Relaxed structures from a DFT study of the etch step CH3F(g) → CH3 (on 1 Pt) + F (on 1 Pt) (CH3F breaking its C-F bond) on bare Pt(111)

They can include metastable forms and reference structures, such as a clean host or a free molecule. Learned potentials proposed many of the starting structures, and made any amorphous part.

A slab (CFH3Pt64), relaxed in r2SCAN+rVV10 with the first 32 atoms held:
69
Lattice="11.1024 0 0 -5.5512 9.615 0 0 0 25" pbc="T T F"
Pt 0 1.603 6
Pt 2.776 1.603 6
Pt 5.551 1.603 6
Pt 8.327 1.603 6
Pt -1.388 4.006 6
Pt 1.388 4.006 6
Pt 4.163 4.006 6
Pt 6.939 4.006 6
Pt -2.776 6.41 6
Pt 0 6.41 6
Pt 2.776 6.41 6
Pt 5.551 6.41 6
Pt -4.163 8.814 6
Pt -1.388 8.814 6
Pt 1.388 8.814 6
Pt 4.163 8.814 6
Pt 1.388 0.801 8.266
Pt 4.163 0.801 8.266
Pt 6.939 0.801 8.266
Pt 9.715 0.801 8.266
Pt 0 3.205 8.266
Pt 2.776 3.205 8.266
Pt 5.551 3.205 8.266
Pt 8.327 3.205 8.266
Pt -1.388 5.609 8.266
Pt 1.388 5.609 8.266
Pt 4.163 5.609 8.266
Pt 6.939 5.609 8.266
Pt -2.776 8.012 8.266
Pt 0 8.012 8.266
Pt 2.776 8.012 8.266
Pt 5.551 8.012 8.266
Pt -0.001 0.001 10.509
Pt 2.776 0 10.511
Pt 5.551 0 10.511
Pt 8.328 0.001 10.509
Pt -1.388 2.404 10.51
Pt 1.386 2.405 10.508
Pt 4.164 2.405 10.509
Pt 6.941 2.405 10.508
Pt -2.776 4.807 10.508
Pt 0 4.807 10.509
Pt 2.776 4.808 10.511
Pt 5.551 4.808 10.51
Pt -4.164 7.211 10.51
Pt -1.388 7.212 10.51
Pt 1.389 7.212 10.51
Pt 4.164 7.212 10.51
Pt 0 1.604 12.792
Pt 2.773 1.61 12.786
Pt 5.554 1.61 12.786
Pt 8.328 1.604 12.792
Pt -1.387 4.006 12.79
Pt 1.388 4.008 12.792
Pt 4.164 4.01 12.793
Pt 6.94 4.007 12.792
Pt -2.779 6.407 12.788
Pt 0.004 6.407 12.788
Pt 2.777 6.411 12.792
Pt 5.551 6.41 12.792
Pt -4.168 8.814 12.789
Pt -1.388 8.813 12.789
Pt 1.393 8.814 12.788
Pt 4.164 8.815 12.792
F -1.375 8.906 15.496
H 3.261 1.09 15.691
H 5.052 1.113 15.658
C 4.169 0.586 16.028
H 4.191 0.501 17.113
